Relaxed structures from a DFT study of an adlayer of NH2 on Si-terminated hexagonal MoSi2(10-11)

They can include metastable forms and reference structures, such as a clean host or a free molecule. Learned potentials proposed many of the starting structures, and made any amorphous part.

A slab (H2Mo18NSi42), relaxed in rev-vdW-DF2 with the first 27 atoms held:
63
Lattice="10.3614 0 0 -1.1248 10.3002 0 0 0 22.5" pbc="T T F"
Si 4.466 0.665 6
Si 9.451 2.389 6.018
Si 7.545 4.098 6
Si 2.169 5.822 6.018
Si 0.262 7.532 6
Si 5.248 9.255 6.018
Si 1.502 1.751 6.596
Si 4.58 5.184 6.596
Si 7.659 8.617 6.596
Si 7.383 1.099 7.139
Mo 5.476 2.832 7.148
Si 0.1 4.532 7.139
Mo 8.555 6.265 7.148
Si 3.179 7.965 7.139
Mo 1.273 9.699 7.148
Mo 9.818 0.487 7.717
Mo 2.536 3.92 7.717
Mo 5.614 7.354 7.717
Si 3.408 1.566 8.296
Mo 8.417 3.292 8.287
Si 6.487 4.999 8.296
Mo 1.134 6.726 8.287
Si -0.796 8.433 8.296
Mo 4.213 10.159 8.287
Si 0.491 2.657 8.839
Si 3.57 6.09 8.839
Si 6.649 9.524 8.839
Si 1.394 0.372 9.372
Si 6.357 2.11 9.438
Si 4.47 3.804 9.384
Si 9.438 5.531 9.426
Si 7.547 7.237 9.37
Si 2.168 8.973 9.417
Si 8.756 1.478 10.059
Si 1.48 4.911 10.078
Si 4.568 8.347 10.084
Mo 2.362 2.555 10.499
Mo 5.421 5.986 10.477
Mo 8.5 9.424 10.483
Si 4.271 0.836 10.598
Si 7.348 4.266 10.596
Si 0.061 7.691 10.569
Mo 6.708 0.178 11.171
Mo 9.784 3.621 11.163
Mo 2.49 7.071 11.168
Mo 8.336 6.486 11.607
Mo 1.043 9.9 11.615
Mo 5.288 3.074 11.651
Si 0.234 1.253 11.817
Si 3.373 4.724 11.815
Si 6.477 8.141 11.834
Si 7.695 2.384 12.221
Si 0.367 5.859 12.238
Si 3.469 9.253 12.223
Si 1.427 3.522 12.832
Si 6.311 5.217 12.831
Si 4.547 6.883 12.825
Si 9.375 8.583 12.822
Si 2.726 1.594 12.931
Si 7.635 10.298 12.859
N 4.356 2.165 13.553
H 4.955 1.394 13.873
H 4.298 2.864 14.299

A slab (H8Mo18N4Si42), relaxed in rev-vdW-DF2 with the first 27 atoms held:
72
Lattice="10.3614 0 0 -1.1248 10.3002 0 0 0 22.5" pbc="T T F"
Si 4.466 0.665 6
Si 9.451 2.389 6.018
Si 7.545 4.098 6
Si 2.169 5.822 6.018
Si 0.262 7.532 6
Si 5.248 9.255 6.018
Si 1.502 1.751 6.596
Si 4.58 5.184 6.596
Si 7.659 8.617 6.596
Si 7.383 1.099 7.139
Mo 5.476 2.832 7.148
Si 0.1 4.532 7.139
Mo 8.555 6.265 7.148
Si 3.179 7.965 7.139
Mo 1.273 9.699 7.148
Mo 9.818 0.487 7.717
Mo 2.536 3.92 7.717
Mo 5.614 7.354 7.717
Si 3.408 1.566 8.296
Mo 8.417 3.292 8.287
Si 6.487 4.999 8.296
Mo 1.134 6.726 8.287
Si -0.796 8.433 8.296
Mo 4.213 10.159 8.287
Si 0.491 2.657 8.839
Si 3.57 6.09 8.839
Si 6.649 9.524 8.839
Si 1.394 0.359 9.37
Si 6.366 2.1 9.412
Si 4.47 3.794 9.375
Si 9.446 5.526 9.412
Si 7.558 7.227 9.38
Si 2.161 8.964 9.41
Si 8.766 1.472 10.05
Si 1.483 4.903 10.043
Si 4.551 8.33 10.032
Mo 2.367 2.547 10.503
Mo 5.447 5.973 10.502
Si 4.256 0.82 10.56
Si 7.348 4.25 10.563
Si 0.078 7.669 10.551
Mo 8.524 9.394 10.56
Mo 6.688 0.19 11.135
Mo 9.797 3.618 11.165
Mo 2.521 7.046 11.167
Mo 5.283 3.04 11.645
Mo 1.094 9.904 11.632
Mo 8.37 6.454 11.656
Si 6.368 8.087 11.736
Si 0.282 1.267 11.818
Si 3.302 4.682 11.796
Si 7.676 2.453 12.246
Si 0.43 5.823 12.206
Si 3.508 9.278 12.198
Si 8.643 0.232 12.684
Si 2.766 1.622 12.885
Si 1.4 3.505 12.882
Si 5.825 5.055 12.89
Si 4.512 6.963 12.878
Si 9.032 8.415 12.874
N 4.382 2.109 13.559
N 7.456 5.52 13.562
N 0.26 8.916 13.553
H 4.976 1.31 13.816
H 8.044 4.707 13.794
H 0.887 8.127 13.758
N 7.913 9.349 14.151
H 4.36 2.79 14.32
H 0.297 9.596 14.314
H 7.436 6.159 14.357
H 7.09 8.815 14.46
H 8.348 9.812 14.954

A slab (H8Mo18N4Si42), relaxed in rev-vdW-DF2 with the first 27 atoms held:
72
Lattice="10.3614 0 0 -1.1248 10.3002 0 0 0 22.5" pbc="T T F"
Si 4.466 0.665 6
Si 9.451 2.389 6.018
Si 7.545 4.098 6
Si 2.169 5.822 6.018
Si 0.262 7.532 6
Si 5.248 9.255 6.018
Si 1.502 1.751 6.596
Si 4.58 5.184 6.596
Si 7.659 8.617 6.596
Si 7.383 1.099 7.139
Mo 5.476 2.832 7.148
Si 0.1 4.532 7.139
Mo 8.555 6.265 7.148
Si 3.179 7.965 7.139
Mo 1.273 9.699 7.148
Mo 9.818 0.487 7.717
Mo 2.536 3.92 7.717
Mo 5.614 7.354 7.717
Si 3.408 1.566 8.296
Mo 8.417 3.292 8.287
Si 6.487 4.999 8.296
Mo 1.134 6.726 8.287
Si -0.796 8.433 8.296
Mo 4.213 10.159 8.287
Si 0.491 2.657 8.839
Si 3.57 6.09 8.839
Si 6.649 9.524 8.839
Si 1.391 0.365 9.377
Si 6.362 2.103 9.43
Si 4.47 3.797 9.371
Si 9.438 5.537 9.411
Si 7.549 7.226 9.378
Si 2.159 8.973 9.417
Si 1.478 4.904 10.041
Si 8.755 1.469 10.056
Si 4.555 8.348 10.055
Mo 2.359 2.543 10.504
Mo 5.446 5.979 10.493
Mo 8.523 9.407 10.49
Si 4.266 0.827 10.574
Si 7.343 4.224 10.625
Si 0.056 7.68 10.569
Mo 9.811 3.628 11.103
Mo 2.5 7.059 11.149
Mo 6.716 0.188 11.181
Mo 5.265 3.063 11.622
Mo 8.359 6.463 11.647
Mo 1.073 9.917 11.646
Si 0.199 1.263 11.809
Si 3.301 4.694 11.799
Si 6.389 8.115 11.788
Si 0.418 5.822 12.196
Si 3.493 9.282 12.216
Si 7.656 2.44 12.379
Si 8.693 0.025 12.822
Si 1.388 3.518 12.845
Si 2.734 1.633 12.911
Si 5.807 5.083 12.889
Si 4.447 6.955 12.853
Si 8.929 8.471 12.884
N 4.363 2.134 13.556
N 7.404 5.599 13.564
N 0.18 8.97 13.557
H 4.95 1.335 13.828
H 0.78 8.178 13.817
H 7.903 4.76 13.932
N 8.034 2.849 14.088
H 4.329 2.814 14.319
H 7.342 6.317 14.288
H 0.148 9.644 14.324
H 8.973 2.568 14.384
H 7.356 2.505 14.776

A slab (H8Mo18N4Si42), relaxed in rev-vdW-DF2 with the first 27 atoms held:
72
Lattice="10.3614 0 0 -1.1248 10.3002 0 0 0 22.5" pbc="T T F"
Si 4.466 0.665 6
Si 9.451 2.389 6.018
Si 7.545 4.098 6
Si 2.169 5.822 6.018
Si 0.262 7.532 6
Si 5.248 9.255 6.018
Si 1.502 1.751 6.596
Si 4.58 5.184 6.596
Si 7.659 8.617 6.596
Si 7.383 1.099 7.139
Mo 5.476 2.832 7.148
Si 0.1 4.532 7.139
Mo 8.555 6.265 7.148
Si 3.179 7.965 7.139
Mo 1.273 9.699 7.148
Mo 9.818 0.487 7.717
Mo 2.536 3.92 7.717
Mo 5.614 7.354 7.717
Si 3.408 1.566 8.296
Mo 8.417 3.292 8.287
Si 6.487 4.999 8.296
Mo 1.134 6.726 8.287
Si -0.796 8.433 8.296
Mo 4.213 10.159 8.287
Si 0.491 2.657 8.839
Si 3.57 6.09 8.839
Si 6.649 9.524 8.839
Si 1.407 0.349 9.362
Si 6.358 2.106 9.417
Si 4.469 3.792 9.383
Si 9.44 5.544 9.417
Si 7.55 7.237 9.382
Si 2.165 8.964 9.418
Si 1.476 4.903 10.048
Si 4.547 8.332 10.037
Si 8.738 1.465 10.058
Mo 2.363 2.533 10.504
Mo 5.443 5.971 10.5
Mo 8.531 9.431 10.513
Si 4.276 0.814 10.582
Si 7.351 4.265 10.601
Si 0.062 7.691 10.576
Mo 9.797 3.605 11.133
Mo 6.715 0.163 11.163
Mo 2.502 7.036 11.153
Si 0.34 1.29 11.598
Mo 5.296 3.048 11.654
Mo 8.365 6.501 11.658
Mo 1.101 9.904 11.66
Si 3.311 4.677 11.794
Si 6.326 8.054 11.771
Si 7.674 2.373 12.232
Si 0.419 5.844 12.211
Si 3.5 9.259 12.223
Si 2.75 1.621 12.925
Si 1.409 3.507 12.86
Si 5.823 5.068 12.907
Si 4.455 6.946 12.884
Si 8.887 8.546 12.924
Si 7.257 10.194 12.964
N 4.383 2.113 13.565
N 7.437 5.595 13.576
N 0.151 9.013 13.588
H 4.968 1.306 13.815
N 8.462 1.622 13.867
H 8.058 4.832 13.862
H 0.714 8.196 13.86
H 9.366 2.044 14.128
H 4.361 2.785 14.334
H 7.392 6.295 14.32
H 0.171 9.705 14.339
H 7.837 1.589 14.685

A slab (H8Mo18N4Si42), relaxed in rev-vdW-DF2 with the first 27 atoms held:
72
Lattice="10.3614 0 0 -1.1248 10.3002 0 0 0 22.5" pbc="T T F"
Si 4.466 0.665 6
Si 9.451 2.389 6.018
Si 7.545 4.098 6
Si 2.169 5.822 6.018
Si 0.262 7.532 6
Si 5.248 9.255 6.018
Si 1.502 1.751 6.596
Si 4.58 5.184 6.596
Si 7.659 8.617 6.596
Si 7.383 1.099 7.139
Mo 5.476 2.832 7.148
Si 0.1 4.532 7.139
Mo 8.555 6.265 7.148
Si 3.179 7.965 7.139
Mo 1.273 9.699 7.148
Mo 9.818 0.487 7.717
Mo 2.536 3.92 7.717
Mo 5.614 7.354 7.717
Si 3.408 1.566 8.296
Mo 8.417 3.292 8.287
Si 6.487 4.999 8.296
Mo 1.134 6.726 8.287
Si -0.796 8.433 8.296
Mo 4.213 10.159 8.287
Si 0.491 2.657 8.839
Si 3.57 6.09 8.839
Si 6.649 9.524 8.839
Si 1.389 0.361 9.367
Si 6.365 2.111 9.416
Si 4.469 3.799 9.384
Si 9.431 5.524 9.411
Si 7.547 7.231 9.372
Si 2.159 8.954 9.419
Si 8.758 1.487 10.052
Si 1.486 4.909 10.069
Si 4.544 8.34 10.067
Mo 2.365 2.544 10.5
Mo 5.436 5.989 10.503
Si 0.078 7.651 10.529
Mo 8.501 9.408 10.501
Si 4.256 0.818 10.562
Si 7.352 4.274 10.577
Mo 6.682 0.208 11.138
Mo 9.813 3.629 11.187
Mo 2.523 7.049 11.229
Mo 8.375 6.524 11.635
Mo 1.038 9.883 11.623
Mo 5.291 3.039 11.658
Si 6.436 8.143 11.74
Si 0.25 1.248 11.808
Si 3.316 4.643 11.787
Si 0.31 5.803 12.243
Si 3.473 9.325 12.247
Si 7.695 2.449 12.255
Si 8.662 0.201 12.687
Si 4.611 7.027 12.849
Si -0.931 8.573 12.752
Si 2.737 1.551 12.925
Si 1.456 3.473 12.87
Si 5.856 5.063 12.892
N 1.522 6.637 13.288
N 4.369 2.074 13.555
N 7.479 5.577 13.554
H 1.233 7.528 13.714
H 4.977 1.29 13.825
H 8.088 4.785 13.801
H 2.097 6.065 13.913
N 8.215 9.462 14.095
H 4.333 2.757 14.314
H 7.436 6.224 14.343
H 7.551 8.802 14.513
H 8.679 10.003 14.831

A slab (H12Mo18N6Si42), relaxed in rev-vdW-DF2 with the first 27 atoms held:
78
Lattice="10.3614 0 0 -1.1248 10.3002 0 0 0 22.5" pbc="T T F"
Si 4.466 0.665 6
Si 9.451 2.389 6.018
Si 7.545 4.098 6
Si 2.169 5.822 6.018
Si 0.262 7.532 6
Si 5.248 9.255 6.018
Si 1.502 1.751 6.596
Si 4.58 5.184 6.596
Si 7.659 8.617 6.596
Si 7.383 1.099 7.139
Mo 5.476 2.832 7.148
Si 0.1 4.532 7.139
Mo 8.555 6.265 7.148
Si 3.179 7.965 7.139
Mo 1.273 9.699 7.148
Mo 9.818 0.487 7.717
Mo 2.536 3.92 7.717
Mo 5.614 7.354 7.717
Si 3.408 1.566 8.296
Mo 8.417 3.292 8.287
Si 6.487 4.999 8.296
Mo 1.134 6.726 8.287
Si -0.796 8.433 8.296
Mo 4.213 10.159 8.287
Si 0.491 2.657 8.839
Si 3.57 6.09 8.839
Si 6.649 9.524 8.839
Si 1.391 0.37 9.39
Si 6.351 2.103 9.418
Si 4.473 3.798 9.383
Si 9.452 5.535 9.409
Si 7.564 7.215 9.356
Si 2.155 8.987 9.417
Si 8.742 1.463 10.035
Si 1.482 4.899 10.041
Si 4.503 8.338 10.117
Si 7.341 4.252 10.55
Mo 5.477 5.986 10.466
Mo 8.509 9.396 10.508
Si 4.284 0.8 10.601
Mo 2.373 2.545 10.558
Si 0.069 7.696 10.566
Mo 9.761 3.61 11.111
Mo 2.467 7.051 11.122
Mo 6.733 0.183 11.176
Si 6.466 8.14 11.602
Si 0.207 1.225 11.74
Mo 5.287 3.099 11.679
Mo 8.39 6.482 11.657
Mo 1.091 9.916 11.655
Si 3.361 4.756 11.794
Si 7.699 2.422 12.2
Si 0.38 5.867 12.223
Si 3.507 9.233 12.376
Si 1.358 3.69 12.673
Si 5.865 5.266 12.803
Si 8.704 0.086 12.876
Si 2.872 1.573 12.88
Si 8.9 8.493 12.93
Si 3.28 7.146 13.437
N 7.514 5.5 13.538
N 4.454 2.099 13.58
N 0.163 9.011 13.572
H 8.03 4.622 13.686
H 5.089 1.32 13.793
H 0.772 8.248 13.889
N 1.737 2.514 14.149
N 4.953 6.427 14.056
H 5.586 7.231 14.197
H 4.47 2.772 14.346
H 7.644 6.119 14.339
H 0.111 9.708 14.316
H 0.91 1.982 14.448
H 1.463 6.434 14.858
N 2.397 6.838 14.93
H 2.159 2.983 14.956
H 4.777 6.009 14.981
H 2.504 7.409 15.765

A slab (H12Mo18N6Si42), relaxed in rev-vdW-DF2 with the first 27 atoms held:
78
Lattice="10.3614 0 0 -1.1248 10.3002 0 0 0 22.5" pbc="T T F"
Si 4.466 0.665 6
Si 9.451 2.389 6.018
Si 7.545 4.098 6
Si 2.169 5.822 6.018
Si 0.262 7.532 6
Si 5.248 9.255 6.018
Si 1.502 1.751 6.596
Si 4.58 5.184 6.596
Si 7.659 8.617 6.596
Si 7.383 1.099 7.139
Mo 5.476 2.832 7.148
Si 0.1 4.532 7.139
Mo 8.555 6.265 7.148
Si 3.179 7.965 7.139
Mo 1.273 9.699 7.148
Mo 9.818 0.487 7.717
Mo 2.536 3.92 7.717
Mo 5.614 7.354 7.717
Si 3.408 1.566 8.296
Mo 8.417 3.292 8.287
Si 6.487 4.999 8.296
Mo 1.134 6.726 8.287
Si -0.796 8.433 8.296
Mo 4.213 10.159 8.287
Si 0.491 2.657 8.839
Si 3.57 6.09 8.839
Si 6.649 9.524 8.839
Si 1.391 0.37 9.391
Si 6.352 2.105 9.418
Si 4.473 3.799 9.383
Si 9.452 5.534 9.409
Si 7.563 7.215 9.357
Si 2.155 8.987 9.417
Si 8.744 1.464 10.035
Si 1.483 4.898 10.04
Si 4.505 8.337 10.115
Mo 5.477 5.986 10.468
Mo 8.509 9.397 10.508
Si 4.283 0.803 10.596
Mo 2.373 2.546 10.561
Si 7.342 4.253 10.553
Si 0.069 7.698 10.563
Mo 9.763 3.61 11.115
Mo 2.466 7.049 11.117
Mo 6.733 0.183 11.174
Si 6.465 8.14 11.61
Si 0.206 1.223 11.738
Mo 5.288 3.099 11.68
Mo 8.39 6.483 11.656
Mo 1.092 9.912 11.655
Si 3.361 4.756 11.793
Si 7.7 2.421 12.201
Si 0.377 5.871 12.214
Si 3.517 9.245 12.364
Si 1.359 3.69 12.685
Si 5.856 5.269 12.805
Si 8.702 0.079 12.879
Si 2.872 1.568 12.878
Si 8.918 8.493 12.926
Si 3.267 7.18 13.426
N 7.505 5.51 13.54
N 4.45 2.099 13.581
N 0.162 9.023 13.585
H 8.019 4.633 13.695
H 5.087 1.322 13.799
H 0.774 8.287 13.974
N 1.726 2.484 14.15
N 4.924 6.41 14.074
H 5.556 7.209 14.245
H 4.464 2.776 14.344
H 7.637 6.136 14.335
H 0.073 9.751 14.295
H 0.894 1.946 14.426
H 1.588 6.259 14.871
N 2.258 7.033 14.86
H 2.142 2.926 14.975
H 4.755 5.967 14.989
H 2.576 7.274 15.797

A slab (H12Mo18N6Si42), relaxed in rev-vdW-DF2 with the first 27 atoms held:
78
Lattice="10.3614 0 0 -1.1248 10.3002 0 0 0 22.5" pbc="T T F"
Si 4.466 0.665 6
Si 9.451 2.389 6.018
Si 7.545 4.098 6
Si 2.169 5.822 6.018
Si 0.262 7.532 6
Si 5.248 9.255 6.018
Si 1.502 1.751 6.596
Si 4.58 5.184 6.596
Si 7.659 8.617 6.596
Si 7.383 1.099 7.139
Mo 5.476 2.832 7.148
Si 0.1 4.532 7.139
Mo 8.555 6.265 7.148
Si 3.179 7.965 7.139
Mo 1.273 9.699 7.148
Mo 9.818 0.487 7.717
Mo 2.536 3.92 7.717
Mo 5.614 7.354 7.717
Si 3.408 1.566 8.296
Mo 8.417 3.292 8.287
Si 6.487 4.999 8.296
Mo 1.134 6.726 8.287
Si -0.796 8.433 8.296
Mo 4.213 10.159 8.287
Si 0.491 2.657 8.839
Si 3.57 6.09 8.839
Si 6.649 9.524 8.839
Si 1.394 0.363 9.393
Si 6.355 2.117 9.421
Si 4.476 3.8 9.361
Si 9.444 5.538 9.415
Si 7.565 7.219 9.36
Si 2.16 8.98 9.421
Si 8.743 1.466 10.039
Si 1.467 4.909 10.04
Si 4.529 8.316 10.082
Mo 5.47 5.979 10.443
Mo 8.516 9.396 10.509
Si 4.294 0.832 10.597
Mo 2.365 2.54 10.559
Si 7.335 4.27 10.576
Si 0.084 7.69 10.579
Mo 9.757 3.614 11.122
Mo 6.73 0.172 11.151
Mo 2.506 7.048 11.183
Mo 5.289 3.113 11.645
Si 6.463 8.13 11.603
Si 0.205 1.223 11.744
Si 3.333 4.699 11.741
Mo 8.368 6.478 11.665
Mo 1.095 9.916 11.67
Si 7.684 2.445 12.204
Si 0.369 5.87 12.248
Si 3.474 9.213 12.253
Si 1.335 3.674 12.692
Si 8.704 0.084 12.871
Si 2.888 1.574 12.888
Si 5.596 5.413 12.897
Si 8.911 8.489 12.924
Si 3.642 6.768 13.462
N 4.455 2.156 13.574
N 7.31 5.644 13.558
N 0.182 8.973 13.581
H 5.135 1.424 13.804
H 7.748 4.748 13.813
H 0.772 8.178 13.863
N 4.122 8.579 13.972
H 5.107 8.839 14.109
N 1.738 2.487 14.156
H 4.462 2.878 14.296
H 7.425 6.303 14.33
H 0.137 9.635 14.356
H 0.92 1.939 14.454
H 1.862 5.869 14.75
H 3.565 8.839 14.796
N 2.634 6.522 14.915
H 2.16 2.95 14.967
H 3.121 6.25 15.773

A slab (H12Mo18N6Si42), relaxed in rev-vdW-DF2 with the first 27 atoms held:
78
Lattice="10.3614 0 0 -1.1248 10.3002 0 0 0 22.5" pbc="T T F"
Si 4.466 0.665 6
Si 9.451 2.389 6.018
Si 7.545 4.098 6
Si 2.169 5.822 6.018
Si 0.262 7.532 6
Si 5.248 9.255 6.018
Si 1.502 1.751 6.596
Si 4.58 5.184 6.596
Si 7.659 8.617 6.596
Si 7.383 1.099 7.139
Mo 5.476 2.832 7.148
Si 0.1 4.532 7.139
Mo 8.555 6.265 7.148
Si 3.179 7.965 7.139
Mo 1.273 9.699 7.148
Mo 9.818 0.487 7.717
Mo 2.536 3.92 7.717
Mo 5.614 7.354 7.717
Si 3.408 1.566 8.296
Mo 8.417 3.292 8.287
Si 6.487 4.999 8.296
Mo 1.134 6.726 8.287
Si -0.796 8.433 8.296
Mo 4.213 10.159 8.287
Si 0.491 2.657 8.839
Si 3.57 6.09 8.839
Si 6.649 9.524 8.839
Si 1.389 0.358 9.368
Si 6.373 2.1 9.417
Si 4.476 3.789 9.371
Si 9.438 5.525 9.405
Si 7.555 7.22 9.374
Si 2.163 8.97 9.406
Si 8.769 1.462 10.039
Si 1.471 4.892 10.018
Si 4.553 8.342 10.048
Mo 2.368 2.535 10.504
Mo 5.445 5.96 10.548
Si 0.066 7.664 10.534
Mo 8.537 9.391 10.537
Si 4.266 0.824 10.554
Si 7.367 4.214 10.593
Mo 9.825 3.624 11.128
Mo 2.489 7.056 11.129
Mo 6.699 0.195 11.155
Mo 5.284 3.036 11.631
Mo 8.371 6.452 11.648
Mo 1.093 9.911 11.632
Si 3.28 4.65 11.715
Si 0.256 1.276 11.82
Si 6.418 8.096 11.763
Si 0.43 5.817 12.187
Si 3.479 9.342 12.26
Si 7.668 2.471 12.405
Si 8.66 0.168 12.631
Si 4.421 7.113 12.71
Si 2.749 1.623 12.896
Si 1.421 3.526 12.875
Si 5.894 5.003 12.868
Si 9.067 8.404 12.853
N 0.294 8.889 13.54
N 4.385 2.097 13.553
N 7.449 5.569 13.569
H 0.926 8.094 13.71
H 4.969 1.279 13.779
H 7.963 4.745 13.949
N 8.037 2.827 14.149
N 4.716 5.857 14.149
N 7.974 9.355 14.143
H 4.363 2.736 14.349
H 7.41 6.299 14.28
H 0.345 9.556 14.311
H 8.994 2.574 14.416
H 3.863 5.323 14.37
H 7.16 8.839 14.5
H 7.377 2.431 14.828
H 8.435 9.853 14.911
H 5.113 6.255 15.004

A slab (H16Mo18N8Si42), relaxed in rev-vdW-DF2 with the first 27 atoms held:
84
Lattice="10.3614 0 0 -1.1248 10.3002 0 0 0 22.5" pbc="T T F"
Si 4.466 0.665 6
Si 9.451 2.389 6.018
Si 7.545 4.098 6
Si 2.169 5.822 6.018
Si 0.262 7.532 6
Si 5.248 9.255 6.018
Si 1.502 1.751 6.596
Si 4.58 5.184 6.596
Si 7.659 8.617 6.596
Si 7.383 1.099 7.139
Mo 5.476 2.832 7.148
Si 0.1 4.532 7.139
Mo 8.555 6.265 7.148
Si 3.179 7.965 7.139
Mo 1.273 9.699 7.148
Mo 9.818 0.487 7.717
Mo 2.536 3.92 7.717
Mo 5.614 7.354 7.717
Si 3.408 1.566 8.296
Mo 8.417 3.292 8.287
Si 6.487 4.999 8.296
Mo 1.134 6.726 8.287
Si -0.796 8.433 8.296
Mo 4.213 10.159 8.287
Si 0.491 2.657 8.839
Si 3.57 6.09 8.839
Si 6.649 9.524 8.839
Si 7.574 7.219 9.345
Si 1.39 0.358 9.369
Si 6.36 2.128 9.429
Si 4.474 3.805 9.376
Si 9.441 5.54 9.413
Si 2.154 8.991 9.42
Si 1.48 4.904 10.024
Si 8.726 1.447 10.088
Si 4.523 8.323 10.083
Mo 2.36 2.551 10.516
Mo 5.477 5.988 10.476
Mo 8.517 9.379 10.461
Si 4.276 0.855 10.602
Si 7.372 4.235 10.639
Si 0.084 7.701 10.575
Mo 9.824 3.583 11.097
Mo 6.693 0.188 11.206
Mo 2.483 7.063 11.195
Mo 8.406 6.493 11.638
Si 6.452 8.098 11.593
Mo 1.069 9.944 11.645
Si 0.263 1.265 11.662
Mo 5.279 3.115 11.655
Si 3.319 4.714 11.736
Si 0.376 5.819 12.157
Si 3.418 9.297 12.245
Si 7.64 2.396 12.355
Si 1.42 3.538 12.841
Si 5.828 5.265 12.811
Si 2.749 1.64 12.926
Si 8.777 8.673 12.872
Si 6.808 9.885 13.287
N 7.452 5.61 13.54
N 4.383 2.16 13.575
Si 3.092 6.984 13.562
N 0.045 9.088 13.591
H 5.022 1.383 13.778
H 7.935 4.741 13.845
N 8.166 2.782 14.031
H 0.512 8.267 14.002
N 4.782 6.229 14.147
N 3.548 8.737 14.114
H 9.131 2.527 14.26
H 7.542 6.33 14.261
H 0.028 9.84 14.284
H 4.351 2.805 14.366
H 5.392 6.995 14.472
H 4.455 8.967 14.573
H 2.789 9.174 14.65
H 7.54 2.529 14.802
H 1.469 5.75 14.808
N 2.037 6.594 14.915
H 4.601 5.643 14.973
N 6.147 9.897 14.964
H 6.795 0.448 15.278
H 6.812 9.615 15.688
H 2.377 6.672 15.875

A slab (H16Mo18N8Si42), relaxed in rev-vdW-DF2 with the first 27 atoms held:
84
Lattice="10.3614 0 0 -1.1248 10.3002 0 0 0 22.5" pbc="T T F"
Si 4.466 0.665 6
Si 9.451 2.389 6.018
Si 7.545 4.098 6
Si 2.169 5.822 6.018
Si 0.262 7.532 6
Si 5.248 9.255 6.018
Si 1.502 1.751 6.596
Si 4.58 5.184 6.596
Si 7.659 8.617 6.596
Si 7.383 1.099 7.139
Mo 5.476 2.832 7.148
Si 0.1 4.532 7.139
Mo 8.555 6.265 7.148
Si 3.179 7.965 7.139
Mo 1.273 9.699 7.148
Mo 9.818 0.487 7.717
Mo 2.536 3.92 7.717
Mo 5.614 7.354 7.717
Si 3.408 1.566 8.296
Mo 8.417 3.292 8.287
Si 6.487 4.999 8.296
Mo 1.134 6.726 8.287
Si -0.796 8.433 8.296
Mo 4.213 10.159 8.287
Si 0.491 2.657 8.839
Si 3.57 6.09 8.839
Si 6.649 9.524 8.839
Si 7.569 7.219 9.346
Si 1.397 0.362 9.369
Si 6.357 2.124 9.419
Si 4.474 3.805 9.39
Si 9.44 5.541 9.416
Si 2.154 8.979 9.416
Si 8.715 1.454 10.069
Si 1.47 4.919 10.05
Si 4.523 8.3 10.068
Mo 5.479 5.983 10.478
Mo 8.524 9.387 10.452
Si 4.277 0.835 10.568
Mo 2.375 2.549 10.561
Si 7.362 4.237 10.602
Si 0.081 7.702 10.586
Mo 6.67 0.166 11.128
Mo 9.78 3.602 11.128
Mo 2.498 7.068 11.215
Si 0.233 1.239 11.642
Si 6.457 8.168 11.593
Mo 5.327 3.083 11.689
Mo 8.385 6.531 11.654
Mo 1.061 9.939 11.656
Si 3.392 4.731 11.757
Si 0.352 5.872 12.25
Si 3.437 9.28 12.218
Si 7.737 2.285 12.31
Si 1.376 3.704 12.661
Si 5.893 5.235 12.803
Si 2.88 1.584 12.879
Si 8.694 8.749 12.888
Si 6.93 10.275 13.288
N 7.533 5.536 13.539
N 4.468 2.083 13.586
Si 3.229 6.973 13.568
N 0.025 9.086 13.566
H 5.126 1.314 13.749
H 8.078 4.68 13.701
H 0.465 8.199 13.845
N 4.976 6.374 14.073
H 5.606 7.192 14.145
N 3.595 8.77 14.104
N 1.777 2.558 14.156
H 7.654 6.181 14.321
H 4.505 2.751 14.355
H 0.06 9.731 14.358
H 0.953 2.052 14.5
H 4.483 9.092 14.554
H 2.808 9.201 14.601
H 1.471 5.947 14.819
H 2.224 3.061 14.93
N 6.121 10.202 14.924
H 4.902 5.964 15.015
N 2.419 6.29 14.986
H 6.908 0.811 15.257
H 6.74 9.829 15.649
H 2.476 6.774 15.881

A slab (H16Mo18N8Si42), relaxed in rev-vdW-DF2 with the first 27 atoms held:
84
Lattice="10.3614 0 0 -1.1248 10.3002 0 0 0 22.5" pbc="T T F"
Si 4.466 0.665 6
Si 9.451 2.389 6.018
Si 7.545 4.098 6
Si 2.169 5.822 6.018
Si 0.262 7.532 6
Si 5.248 9.255 6.018
Si 1.502 1.751 6.596
Si 4.58 5.184 6.596
Si 7.659 8.617 6.596
Si 7.383 1.099 7.139
Mo 5.476 2.832 7.148
Si 0.1 4.532 7.139
Mo 8.555 6.265 7.148
Si 3.179 7.965 7.139
Mo 1.273 9.699 7.148
Mo 9.818 0.487 7.717
Mo 2.536 3.92 7.717
Mo 5.614 7.354 7.717
Si 3.408 1.566 8.296
Mo 8.417 3.292 8.287
Si 6.487 4.999 8.296
Mo 1.134 6.726 8.287
Si -0.796 8.433 8.296
Mo 4.213 10.159 8.287
Si 0.491 2.657 8.839
Si 3.57 6.09 8.839
Si 6.649 9.524 8.839
Si 1.386 0.367 9.389
Si 6.368 2.111 9.424
Si 4.48 3.798 9.364
Si 9.444 5.539 9.402
Si 7.561 7.216 9.36
Si 2.154 8.98 9.414
Si 8.753 1.455 10.034
Si 1.482 4.901 10.026
Si 4.534 8.311 10.075
Mo 5.472 5.976 10.475
Mo 8.508 9.389 10.505
Si 4.289 0.838 10.557
Mo 2.373 2.542 10.563
Si 7.351 4.228 10.596
Si 0.081 7.697 10.565
Mo 9.791 3.615 11.076
Mo 6.723 0.167 11.168
Mo 2.492 7.061 11.206
Mo 5.289 3.09 11.634
Si 6.455 8.118 11.625
Si 3.353 4.709 11.737
Mo 8.386 6.465 11.652
Mo 1.077 9.918 11.653
Si 0.176 1.228 11.773
Si 0.356 5.839 12.183
Si 3.462 9.288 12.213
Si 7.661 2.463 12.364
Si 1.341 3.652 12.68
Si 8.685 0.022 12.846
Si 5.829 5.229 12.797
Si 2.907 1.565 12.862
Si 8.925 8.469 12.9
N 4.492 2.081 13.572
N 7.423 5.589 13.559
Si 3.161 6.974 13.55
N 0.149 9.025 13.593
H 5.171 1.317 13.686
H 7.871 4.718 13.919
H 0.731 8.278 14.001
N 8 2.843 14.115
N 3.857 8.67 14.065
N 1.783 2.47 14.162
N 4.699 5.994 14.203
H 4.865 8.811 14.211
H 7.489 6.335 14.254
H 0.02 9.748 14.303
H 8.912 2.475 14.405
H 4.515 2.695 14.387
H 0.986 1.898 14.474
H 7.298 2.443 14.748
H 4.343 5.242 14.807
H 1.298 6.113 14.783
H 5.272 6.593 14.812
H 3.33 9.152 14.803
N 2.059 6.784 14.917
H 2.203 2.941 14.969
H 2.393 6.766 15.883
